Relaxed structures: Fm-3m AgCl(100) on Pnma La2TiO5(100)

3 cells of AgCl(100) on 1 of La2TiO5(100), with [011] along [010]; the film is strained by +0.7% and −2.5% in the plane and +1.1% along its normal. The learned potential PET-MAD placed the film on the substrate, for up to three pairs of terminations. DFT then relaxed up to 6 Å on each side of the interface, with the rest of the substrate held and the rest of the film rigid, and the same atoms of each slab alone.

The interface (24 Ag, 24 Cl, 16 La, 40 O and 8 Ti atoms), relaxed in r2SCAN+rVV10:
112
Lattice="3.9194 0 0 0 11.378 0 0 0 56" pbc="T T F"
O 1.032 2.656 6.819
O 2.152 6.862 6.821
La 1.006 8.632 7.522
La 1.021 4.947 7.672
Ti 1.013 1.663 8.236
O 1.003 11.027 8.439
O 2.96 1.522 8.821
O 2.921 8.739 8.822
O 2.931 5.195 9.066
O 0.915 7.019 9.283
O 0.998 3.172 9.383
Ti 2.892 6.992 9.657
La 2.953 10.841 10.069
La 2.953 3.267 10.673
O 2.911 7.204 11.403
O 0.986 10.202 11.533
O 2.939 1.163 11.787
O 0.98 3.755 12.103
La 0.98 8.131 12.747
La 0.98 0.696 13.188
Ti 0.98 4.234 13.822
O 2.939 8.293 14.103
O 0.98 6.08 14.189
O 2.939 4.272 14.308
O 0.98 9.961 14.579
O 2.939 0.391 14.698
O 0.98 2.604 14.784
Ti 2.939 9.923 15.065
La 2.939 6.385 15.699
La 2.939 2.442 16.14
O 2.939 9.444 16.784
O 0.98 6.853 17.101
O 2.939 4.526 17.285
O 0.98 1.934 17.601
La 0.98 8.936 18.245
La 0.98 4.993 18.686
Ti 0.98 1.455 19.32
O 2.939 8.774 19.601
O 0.98 10.988 19.687
O 2.939 1.417 19.806
O 0.98 7.106 20.077
O 2.939 5.298 20.196
O 0.98 3.085 20.282
Ti 2.939 7.144 20.563
La 2.939 10.682 21.197
La 2.939 3.247 21.638
O 2.939 7.623 22.282
O 0.979 10.232 22.564
O 2.936 1.151 22.782
O 0.964 3.625 23.221
La 0.976 8.137 23.703
La 0.978 0.675 24.176
Ti 0.95 4.235 24.912
O 0.963 6.085 24.932
O 2.931 8.204 25.103
O 2.908 4.189 25.332
O 0.973 9.918 25.514
O 2.934 0.371 25.75
O 0.964 2.488 25.858
Ti 2.982 9.829 26.064
La 2.896 6.28 26.628
La 2.924 2.386 27.024
O 0.899 5 27.261
O 2.988 9.13 27.68
Cl 1 0.363 28.574
Ag 0.943 8.786 28.806
Ag 0.63 4.965 29.515
Cl 2.5 6.927 29.745
Cl 2.662 3.143 29.905
Ag 2.912 0.425 30.26
Cl 0.383 0.881 32.428
Ag 2.273 6.681 32.402
Cl 0.283 8.624 32.387
Ag 2.281 2.923 32.519
Cl 0.364 4.825 32.541
Ag 2.249 10.327 32.542
Ag 0.32 1.004 35.241
Cl 2.28 2.9 35.241
Ag 0.32 4.796 35.241
Cl 2.28 6.693 35.241
Ag 0.32 8.589 35.241
Cl 2.28 10.485 35.241
Cl 0.32 1.004 38.021
Ag 2.28 2.9 38.021
Cl 0.32 4.796 38.021
Ag 2.28 6.693 38.021
Cl 0.32 8.589 38.021
Ag 2.28 10.485 38.021
Ag 0.32 1.004 40.801
Cl 2.28 2.9 40.801
Ag 0.32 4.796 40.801
Cl 2.28 6.693 40.801
Ag 0.32 8.589 40.801
Cl 2.28 10.485 40.801
Cl 0.32 1.004 43.582
Ag 2.28 2.9 43.582
Cl 0.32 4.796 43.582
Ag 2.28 6.693 43.582
Cl 0.32 8.589 43.582
Ag 2.28 10.485 43.582
Cl 2.307 2.918 46.32
Cl 2.307 6.711 46.32
Cl 2.307 10.503 46.32
Ag 0.346 1.017 46.462
Ag 0.346 4.809 46.462
Ag 0.346 8.602 46.462
Ag 2.293 2.915 49.031
Ag 2.293 6.708 49.031
Ag 2.293 10.501 49.031
Cl 0.334 1.024 49.258
Cl 0.334 4.817 49.258
Cl 0.334 8.61 49.258

The strained slab of Fm-3m AgCl(100) alone (24 Ag and 24 Cl atoms), relaxed in r2SCAN+rVV10:
48
Lattice="3.9194 0 0 0 11.378 0 0 0 33.6" pbc="T T F"
Cl 1.025 10.393 6.938
Cl 1.519 2.82 7.012
Cl 1.503 6.592 7.004
Ag 3.382 4.709 7.337
Ag 3.16 0.877 7.358
Ag 3.156 8.529 7.363
Ag 2.103 10.392 9.626
Ag 2.115 2.798 9.774
Ag 2.117 6.608 9.765
Cl 0.134 0.891 9.943
Cl 0.162 4.705 9.937
Cl 0.139 8.514 9.943
Ag 0.14 0.913 12.661
Cl 2.099 2.809 12.661
Ag 0.14 4.705 12.661
Cl 2.099 6.602 12.661
Ag 0.14 8.498 12.661
Cl 2.099 10.394 12.661
Cl 0.14 0.913 15.441
Ag 2.099 2.809 15.441
Cl 0.14 4.705 15.441
Ag 2.099 6.602 15.441
Cl 0.14 8.498 15.441
Ag 2.099 10.394 15.441
Ag 0.14 0.913 18.222
Cl 2.099 2.809 18.222
Ag 0.14 4.705 18.222
Cl 2.099 6.602 18.222
Ag 0.14 8.498 18.222
Cl 2.099 10.394 18.222
Cl 0.14 0.913 21.002
Ag 2.099 2.809 21.002
Cl 0.14 4.705 21.002
Ag 2.099 6.602 21.002
Cl 0.14 8.498 21.002
Ag 2.099 10.394 21.002
Cl 2.126 2.827 23.74
Cl 2.126 6.619 23.74
Cl 2.126 10.412 23.74
Ag 0.166 0.925 23.883
Ag 0.166 4.718 23.883
Ag 0.166 8.511 23.883
Ag 2.112 2.824 26.451
Ag 2.112 6.617 26.451
Ag 2.112 10.409 26.451
Cl 0.153 0.933 26.678
Cl 0.153 4.726 26.678
Cl 0.153 8.518 26.678
